Relaxed structures: Fm-3m VN(100) on Fdd2 Y3Ge5(001)

6 cells of VN(100) on 1 of Y3Ge5(001), with [01-1] along [100]; the film is strained by −0.5% and −0.9% in the plane and +0.6% along its normal. The learned potential PET-MAD placed the film on the substrate, for up to three pairs of terminations. DFT then relaxed up to 6 Å on each side of the interface, with the rest of the substrate held and the rest of the film rigid, and the same atoms of each slab alone.

The interface (20 Ge, 36 N, 36 V and 12 Y atoms), relaxed in r2SCAN+rVV10:
104
Lattice="5.7444 0 0 -2.8722 8.6555 0 0 0 38.4" pbc="T T F"
Ge 1.438 1.596 6.806
Ge 1.439 7.066 6.805
Y 4.266 1.355 7.828
Y -1.39 7.3 7.842
Y 1.438 4.33 8.044
Ge -1.435 4.328 8.705
Ge 1.263 1.289 9.235
Ge 1.608 7.368 9.236
Ge 2.96 2.829 10.289
Ge -0.089 5.826 10.288
Y -0.036 2.88 11.37
Y 2.907 5.777 11.367
Y 2.872 0.001 11.455
Ge 0 0 12.261
Ge 2.526 3.21 12.77
Ge 0.346 5.446 12.77
Ge 4.303 1.514 13.715
Ge -1.431 7.142 13.715
Y 1.398 1.35 14.843
Y 1.474 7.299 14.845
Y -1.434 4.328 14.867
Ge 1.438 4.322 15.198
Ge 4.128 1.308 16.247
Ge -1.254 7.34 16.252
Ge 0.168 2.99 16.972
Ge 2.703 5.665 16.971
Y 5.736 0.007 18.621
Y 2.871 2.953 18.552
Y -0.015 5.701 18.608
Ge 2.862 0.008 18.782
Ge -0.003 2.882 19.501
Ge 2.844 5.798 19.477
N 2.83 0.008 21.114
N 2.889 2.854 21.057
N -0.025 5.766 21.107
N 5.728 0.001 21.159
V 1.487 4.323 21.223
V 4.222 4.348 21.236
V 4.21 1.351 21.385
V 1.501 1.457 21.395
V -1.365 7.277 21.418
V 1.314 7.26 21.43
N -0.025 2.871 21.546
N 2.854 5.812 21.574
V 2.842 2.94 23.144
V -0.022 5.75 23.168
V 0.008 8.634 23.232
N 1.393 4.305 23.334
N 4.308 4.307 23.338
V 2.839 8.64 23.26
N 1.446 1.416 23.363
N 4.264 1.434 23.356
N -1.446 7.206 23.39
N 1.423 7.191 23.403
V -0.015 2.761 23.54
V 2.855 5.672 23.568
N 2.868 0.119 25.356
V 1.297 1.472 25.442
V 4.428 1.483 25.44
N 2.858 2.843 25.355
V 1.585 4.374 25.409
V 4.146 4.371 25.436
N -0.02 5.729 25.368
N 2.857 8.606 25.383
N -0.007 3.018 25.488
N 2.865 5.914 25.501
V -1.281 7.282 25.515
V 1.248 7.257 25.503
V 2.859 0.005 27.449
V 5.731 0.005 27.449
N 1.423 1.447 27.449
N 4.295 1.447 27.449
V -0.013 2.89 27.449
V 2.859 2.89 27.449
N 1.423 4.332 27.449
N 4.295 4.332 27.449
V -0.013 5.775 27.449
V 2.859 5.775 27.449
N -1.449 7.218 27.449
N 1.423 7.218 27.449
N 2.862 0.002 29.487
N 5.734 0.002 29.487
N -0.01 2.887 29.487
N 2.862 2.887 29.487
N -0.01 5.772 29.487
N 2.862 5.772 29.487
V 1.424 1.443 29.608
V 4.296 1.443 29.608
V 1.424 4.328 29.608
V 4.296 4.328 29.608
V -1.448 7.213 29.608
V 1.424 7.213 29.608
V 2.859 0.005 31.411
V 5.731 0.005 31.411
V -0.013 2.891 31.411
V 2.859 2.891 31.411
V -0.013 5.776 31.411
V 2.859 5.776 31.411
N 1.427 1.45 31.667
N 4.299 1.45 31.667
N 1.427 4.335 31.667
N 4.299 4.335 31.667
N -1.445 7.22 31.667
N 1.427 7.22 31.667

The strained slab of Fm-3m VN(100) alone (36 N and 36 V atoms), relaxed in r2SCAN+rVV10:
72
Lattice="5.7444 0 0 -2.8722 8.6555 0 0 0 24" pbc="T T F"
N 2.834 2.84 6.734
N -0.003 8.595 6.743
N -0.033 2.837 6.788
N -0.018 5.701 6.778
N 2.84 5.742 6.756
N 2.864 8.617 6.778
V 1.456 1.351 7.033
V 4.255 1.437 7.033
V 1.399 4.255 7.033
V 4.233 4.3 7.039
V -1.428 7.141 7.042
V 1.447 7.191 7.033
V 2.905 0.001 8.862
V 2.803 2.779 8.858
V 0.042 2.896 8.877
V -0.06 5.652 8.88
V 2.897 5.788 8.872
V 2.781 8.55 8.872
N 1.379 1.352 8.953
N 4.325 1.433 8.954
N 4.246 4.246 8.957
N 1.465 4.311 8.959
N 1.37 7.125 8.959
N -1.416 7.197 8.959
N 2.855 0.025 10.967
N 2.853 2.754 10.964
N -0.016 2.911 10.976
N -0.018 5.638 10.975
N 2.853 5.796 10.972
N 2.85 8.526 10.972
V 1.286 1.388 11.072
V 4.42 1.389 11.073
V 1.561 4.272 11.084
V 4.158 4.271 11.07
V -1.324 7.162 11.067
V 1.277 7.159 11.084
N 1.418 1.391 13.038
N 4.291 1.391 13.038
V -0.018 2.833 13.038
V 2.854 2.833 13.038
N 1.418 4.276 13.038
N 4.291 4.276 13.038
V -0.018 5.718 13.038
V 2.854 5.718 13.038
N -1.454 7.161 13.038
N 1.418 7.161 13.038
V -0.018 8.604 13.038
V 2.854 8.604 13.038
N -0.015 2.83 15.076
N 2.858 2.83 15.076
N -0.015 5.715 15.076
N 2.858 5.715 15.076
N -0.015 8.601 15.076
N 2.858 8.601 15.076
V 1.419 1.386 15.198
V 4.292 1.386 15.198
V 1.419 4.272 15.198
V 4.292 4.272 15.198
V -1.453 7.157 15.198
V 1.419 7.157 15.198
V -0.018 2.834 17
V 2.855 2.834 17
V -0.017 5.719 17
V 2.855 5.719 17
V -0.018 8.604 17
V 2.855 8.604 17
N 1.423 1.393 17.256
N 4.295 1.393 17.256
N 1.423 4.279 17.256
N 4.295 4.279 17.256
N -1.45 7.164 17.256
N 1.423 7.164 17.256
